Relaxed structures: I4/mmm Bi2O2Se(103) on R-3 Ba2BiSbO6(11-20)

3 cells of Bi2O2Se(103) on 2 of Ba2BiSbO6(11-20), with [33-1] along [1-102]; the film is strained by +3.4% and +1.0% in the plane and −1.8% along its normal. The learned potential PET-MAD placed the film on the substrate, for up to three pairs of terminations. DFT then relaxed up to 6 Å on each side of the interface, with the rest of the substrate held and the rest of the film rigid, and the same atoms of each slab alone.

The strained slab of I4/mmm Bi2O2Se(103) alone (48 Bi, 48 O and 24 Se atoms), relaxed in r2SCAN+rVV10:
120
Lattice="5.911 8.5416 0 -6.1179 8.5416 0 0 0 33.6" pbc="T T F"
O -4.923 10.007 6.533
O -0.911 10.007 6.532
O 3.1 10.009 6.531
Bi 1.179 3.631 7.063
Bi -0.93 12.169 7.062
Bi 3.08 12.171 7.062
Se -0.691 6.173 7.335
Se 3.317 6.172 7.335
Se 1.209 14.717 7.335
Bi -3.22 9.109 7.366
Bi 0.793 9.111 7.366
Bi 4.804 9.113 7.366
O -0.78 2.768 7.84
O -2.888 11.308 7.839
O 1.122 11.309 7.84
O -2.741 3.984 9.234
O 1.269 3.984 9.234
O -0.84 12.525 9.233
Bi -2.787 6.272 9.603
Bi 1.224 6.272 9.602
Bi -0.887 14.814 9.601
Se -4.557 8.989 9.852
Se -0.547 8.989 9.852
Se 3.462 8.989 9.852
Bi -0.804 3.201 10.172
Bi -2.912 11.742 10.171
Bi 1.097 11.743 10.171
O -0.71 5.359 10.621
O 3.299 5.359 10.621
O 1.191 13.901 10.621
O -2.703 6.734 11.997
O 1.306 6.734 11.997
O -0.802 15.275 11.997
Bi -2.718 8.999 12.481
Bi 1.292 8.999 12.481
Bi 5.301 8.999 12.481
Se 1.353 3.125 12.666
Se -0.755 11.666 12.666
Se 3.254 11.666 12.666
Bi -0.711 5.869 12.851
Bi 3.299 5.869 12.851
Bi 1.19 14.411 12.851
O -4.728 8.105 13.338
O -0.718 8.105 13.338
O 3.291 8.105 13.338
O -0.628 0.903 14.757
O -2.736 9.445 14.757
O 1.274 9.445 14.757
Bi -0.643 3.168 15.24
Bi -2.751 11.71 15.24
Bi 1.259 11.71 15.24
Se -2.69 5.836 15.426
Se 1.32 5.836 15.426
Se -0.788 14.378 15.426
Bi -4.754 8.581 15.611
Bi -0.744 8.581 15.611
Bi 3.266 8.581 15.611
O 1.357 2.275 16.098
O -0.751 10.816 16.098
O 3.258 10.816 16.098
O -0.661 3.615 17.516
O -2.769 12.156 17.516
O 1.241 12.156 17.516
Bi -0.675 5.88 18
Bi 3.334 5.88 18
Bi 1.226 14.421 18
Se -2.722 8.547 18.185
Se 1.287 8.547 18.185
Se 5.297 8.547 18.185
Bi 1.332 2.75 18.37
Bi -0.777 11.292 18.37
Bi 3.233 11.292 18.37
O -2.685 4.986 18.857
O 1.324 4.986 18.857
O -0.784 13.528 18.857
O -0.694 6.326 20.276
O 3.316 6.326 20.276
O 1.208 14.867 20.276
Bi -4.718 8.591 20.759
Bi -0.708 8.591 20.759
Bi 3.301 8.591 20.759
Se -0.647 2.717 20.945
Se -2.755 11.258 20.945
Se 1.255 11.258 20.945
Bi -2.711 5.461 21.13
Bi 1.299 5.461 21.13
Bi -0.81 14.003 21.13
O -2.718 7.697 21.617
O 1.291 7.697 21.617
O 5.301 7.697 21.617
O -4.705 9.073 22.991
O -0.695 9.073 22.991
O 3.315 9.073 22.991
Bi 1.479 2.71 23.425
Bi -0.629 11.252 23.425
Bi 3.381 11.252 23.425
Se -0.81 5.412 23.727
Se 3.2 5.412 23.727
Se 1.092 13.954 23.727
Bi -2.697 8.177 24.012
Bi 1.313 8.177 24.012
Bi 5.323 8.177 24.012
O -0.576 1.901 24.363
O -2.684 10.443 24.363
O 1.326 10.443 24.363
O 1.482 3.119 25.766
O -0.627 11.66 25.766
O 3.383 11.66 25.766
Bi -2.195 5.37 26.199
Bi 1.815 5.371 26.199
Bi -0.294 13.912 26.199
Se -4.727 8.209 26.262
Se -0.718 8.209 26.262
Se 3.292 8.209 26.262
Bi -0.49 2.308 26.542
Bi -2.598 10.85 26.542
Bi 1.411 10.85 26.542
O -0.505 4.448 27.054
O -2.613 12.99 27.054
O 1.397 12.99 27.054

The interface (24 Ba, 60 Bi, 120 O, 12 Sb and 24 Se atoms), relaxed in r2SCAN+rVV10:
240
Lattice="5.911 8.5416 0 -6.1179 8.5416 0 0 0 53.76" pbc="T T F"
O -0.72 4.296 7.078
O -4.45 8.547 7.147
O 1.564 8.547 7.147
O -0.823 12.838 7.078
Bi -2.563 4.273 7.93
Bi -2.666 12.815 7.93
Ba 0.333 2.189 8.143
Ba 0.23 10.73 8.143
Ba 0.265 6.415 8.184
Ba 0.162 14.957 8.184
O -2.845 10.561 8.293
O 3.169 10.561 8.293
O -2.821 6.58 8.398
O 3.193 6.581 8.398
Sb -2.987 8.572 8.356
Sb 3.028 8.572 8.356
O -1.129 8.6 8.972
O 4.886 8.6 8.972
O -1.582 4.21 9.845
O -1.686 12.751 9.845
O 1.356 4.189 9.881
O 1.252 12.731 9.881
O -4.018 8.623 10.01
O 1.997 8.623 10.01
O -0.06 6.307 11.013
O -0.163 14.849 11.013
Sb -0.066 4.313 11.212
Ba -3.079 6.304 11.193
Ba 2.936 6.304 11.193
Ba -3.119 10.857 11.207
Ba 2.895 10.857 11.207
Sb -0.169 12.855 11.212
Bi -6.03 8.542 11.255
Bi -0.016 8.542 11.255
O -0.073 2.329 11.445
O -0.177 10.871 11.445
O -1.599 4.459 12.489
O -1.702 13 12.489
O -4.368 8.325 12.734
O 1.647 8.325 12.734
O 1.205 4.488 12.777
O 1.102 13.03 12.777
O -1.563 8.354 13.022
O 4.451 8.354 13.022
O -3.114 10.519 13.984
O 2.9 10.519 13.984
Ba -0.035 2.129 14.272
Bi -3.059 4.271 14.272
Bi 2.956 4.271 14.272
Ba -0.068 6.413 14.272
Sb -3.111 8.542 14.272
Sb 2.904 8.542 14.272
Ba -0.138 10.67 14.272
Ba -0.172 14.954 14.272
O -3.107 6.564 14.56
O 2.907 6.564 14.56
O -4.658 8.73 15.522
O 1.357 8.73 15.522
O -1.309 4.054 15.767
O -1.854 8.759 15.81
O 4.161 8.759 15.81
O -1.412 12.595 15.767
O 1.496 4.083 16.055
O 1.392 12.624 16.055
O -0.055 6.248 17.017
O -0.159 14.79 17.017
Bi 0 0 17.305
Sb -0.052 4.271 17.305
Ba -3.094 6.4 17.305
Ba 2.92 6.4 17.305
Bi -0.103 8.542 17.305
Ba -3.127 10.684 17.305
Ba 2.887 10.684 17.305
Sb -0.155 12.812 17.305
O -0.048 2.294 17.593
O -0.152 10.835 17.593
O -1.599 4.459 18.555
O -1.702 13 18.555
O 1.205 4.488 18.843
O -4.368 8.325 18.8
O 1.647 8.325 18.8
O 1.102 13.03 18.843
O -1.563 8.354 19.088
O 4.451 8.354 19.088
O -3.117 10.469 20.14
O 2.905 10.468 20.129
Bi 2.85 4.264 20.311
Bi 2.746 12.79 20.291
Ba -0.212 15.013 20.313
Ba -0.055 1.951 20.392
Ba -0.089 6.51 20.356
Sb -3.112 8.489 20.351
Sb 2.925 8.487 20.371
Ba -0.127 10.427 20.393
O -3.108 6.482 20.483
O 2.938 6.489 20.512
O 0.754 12.742 21.542
O 0.886 4.247 21.582
O -4.592 8.556 21.623
O 1.498 8.56 21.715
O -1.665 8.556 21.78
O 4.363 8.608 21.82
O -2.208 12.741 22.635
O -2.074 4.128 22.65
O -0.456 6.26 23.047
O -0.357 10.738 23.111
Sb -0.339 12.702 23.142
O -0.478 14.715 23.075
Sb -0.21 4.28 23.186
O -0.185 2.303 23.258
Ba -3.482 6.311 23.261
Ba 2.621 6.504 23.375
Bi 5.738 8.422 23.554
Ba 2.619 10.519 23.562
Ba -3.573 10.752 23.585
Bi -0.743 8.474 23.716
O -2.733 8.51 24.433
O 1.109 12.772 24.395
O 1.179 4.497 24.482
O 3.977 8.407 24.642
O -4.862 6.997 25.598
O -1.263 6.984 26.052
O 2.222 7.126 26.126
Se -1.501 11.118 26.494
Bi -3.23 7.94 26.605
Bi 0.54 13.52 26.587
Bi 2.506 4.54 26.723
Bi -1.354 4.733 26.776
Se 0.721 2.288 26.921
Bi 4.002 8.021 26.858
Se 2.557 10.843 26.889
Bi 0.448 7.817 27.267
O -1.524 14.423 27.345
O -3.252 5.744 27.483
O 0.493 5.683 27.666
O -1.406 4.358 28.941
O 2.609 4.41 28.924
O 0.52 13.019 28.949
Bi -1.48 2.121 29.344
Bi -3.645 10.498 29.335
Bi 0.473 10.797 29.386
Se 2.525 8.006 29.516
Se -1.421 8.046 29.581
Se -5.342 8.084 29.571
Bi -3.418 5.329 29.741
Bi -1.512 13.804 29.683
Bi 0.655 5.187 29.896
O 0.633 2.986 30.238
O -1.441 11.646 30.247
O 2.491 11.585 30.242
O -3.497 10.261 31.644
O 0.512 10.261 31.644
O 4.522 10.261 31.644
Bi -3.483 7.996 32.127
Bi 0.527 7.996 32.127
Bi 4.537 7.996 32.127
Se -1.436 5.328 32.313
Se 2.574 5.328 32.313
Se 0.466 13.87 32.313
Bi 0.628 2.584 32.498
Bi -1.48 11.125 32.498
Bi 2.53 11.125 32.498
O -5.482 8.889 32.985
O -1.473 8.889 32.985
O 2.537 8.889 32.985
O -3.465 7.55 34.403
O 0.545 7.55 34.403
O 4.555 7.55 34.403
Bi -3.45 5.285 34.887
Bi 0.56 5.285 34.887
Bi -1.548 13.826 34.887
Se -1.403 2.617 35.072
Se -3.511 11.159 35.072
Se 0.499 11.159 35.072
Bi -5.457 8.414 35.257
Bi -1.447 8.414 35.257
Bi 2.563 8.414 35.257
O -1.44 6.178 35.745
O 2.57 6.178 35.745
O 0.462 14.72 35.745
O -3.432 4.838 37.163
O 0.578 4.838 37.163
O -1.53 13.38 37.163
Bi 0.593 2.573 37.646
Bi -1.516 11.115 37.646
Bi 2.494 11.115 37.646
Se -3.478 8.447 37.832
Se 0.531 8.447 37.832
Se 4.541 8.447 37.832
Bi -1.414 5.703 38.017
Bi 2.595 5.703 38.017
Bi 0.487 14.244 38.017
O -1.407 3.467 38.504
O -3.515 12.008 38.504
O 0.494 12.008 38.504
O 0.611 2.127 39.922
O -1.498 10.669 39.922
O 2.512 10.669 39.922
Bi -5.492 8.404 40.406
Bi -1.483 8.404 40.406
Bi 2.527 8.404 40.406
Se -3.446 5.736 40.591
Se 0.564 5.736 40.591
Se -1.544 14.278 40.591
Bi -1.381 2.992 40.776
Bi -3.49 11.533 40.776
Bi 0.52 11.533 40.776
O -3.482 9.297 41.263
O 0.527 9.297 41.263
O 4.537 9.297 41.263
O -5.506 7.921 42.637
O -1.496 7.921 42.637
O 2.514 7.921 42.637
Bi -1.562 5.743 43.071
Bi 2.448 5.743 43.071
Bi 0.339 14.284 43.071
Se 0.727 3.041 43.374
Se -1.381 11.583 43.374
Se 2.628 11.583 43.374
Bi -3.504 8.818 43.658
Bi 0.506 8.818 43.658
Bi 4.515 8.818 43.658
O -3.517 6.552 44.01
O 0.493 6.552 44.01
O 4.502 6.552 44.01
O -1.564 5.334 45.413
O 2.445 5.334 45.413
O 0.337 13.876 45.413
Bi -1.897 3.083 45.846
Bi 2.112 3.083 45.846
Bi 0.004 11.624 45.846
Se -5.483 8.786 45.908
Se -1.473 8.786 45.908
Se 2.536 8.786 45.908
Bi -3.602 6.145 46.189
Bi 0.407 6.145 46.189
Bi -1.701 14.686 46.189
O 0.422 4.005 46.7
O -1.687 12.546 46.7
O 2.323 12.547 46.7
